Relaxed surfaces of V2NbO9TiF (P4/n)

Miller indices refer to the conventional cell with roughly a = 6.5 Å, c = 8.0 Å. A slab's termination, or an adsorbate's site, needn't be the most stable one. Unless it was free, the lattice is the bulk crystal's, which may come from another functional.

A (001) slab (4 F, 4 Nb, 36 O, 4 Ti and 8 V atoms), relaxed in r2SCAN+rVV10+U:
56
Lattice="6.5621 0 0 0 6.5621 0 0 0 32.7556" pbc="T T F"
F 4.922 4.922 7.311
Ti 4.922 4.922 9.059
O 5.205 0.285 9.216
O 4.639 2.996 9.216
O 0.285 4.639 9.216
O 2.996 5.205 9.216
V 4.922 1.641 10.169
V 1.641 4.922 10.169
O 3.51 1.341 11.127
O 6.333 1.94 11.127
O 1.94 3.51 11.127
O 1.341 6.333 11.127
O 4.922 4.922 11.236
Nb 1.641 1.641 11.641
Nb 4.922 4.922 13.003
O 5.24 0.276 13.387
O 1.641 1.641 13.408
O 4.603 3.005 13.387
O 0.276 4.603 13.387
O 3.005 5.24 13.387
V 4.922 1.641 14.383
V 1.641 4.922 14.383
O 3.544 1.33 15.323
O 6.299 1.951 15.323
O 1.951 3.544 15.323
O 1.33 6.299 15.323
F 4.922 4.922 15.431
Ti 1.641 1.641 15.453
F 1.641 1.641 17.324
Ti 4.922 4.922 17.302
O 5.232 0.263 17.433
O 4.611 3.018 17.433
O 0.263 4.611 17.433
O 3.018 5.232 17.433
V 4.922 1.641 18.373
V 1.641 4.922 18.373
O 4.922 4.922 19.348
O 3.557 1.322 19.368
O 6.286 1.959 19.368
O 1.959 3.557 19.368
O 1.322 6.286 19.368
Nb 1.641 1.641 19.753
Nb 4.922 4.922 21.115
O 1.641 1.641 21.519
O 5.221 0.229 21.628
O 4.622 3.052 21.628
O 0.229 4.622 21.628
O 3.052 5.221 21.628
V 4.922 1.641 22.587
V 1.641 4.922 22.587
O 3.566 1.358 23.54
O 6.277 1.924 23.54
O 1.924 3.566 23.54
O 1.358 6.277 23.54
Ti 1.641 1.641 23.697
F 1.641 1.641 25.444
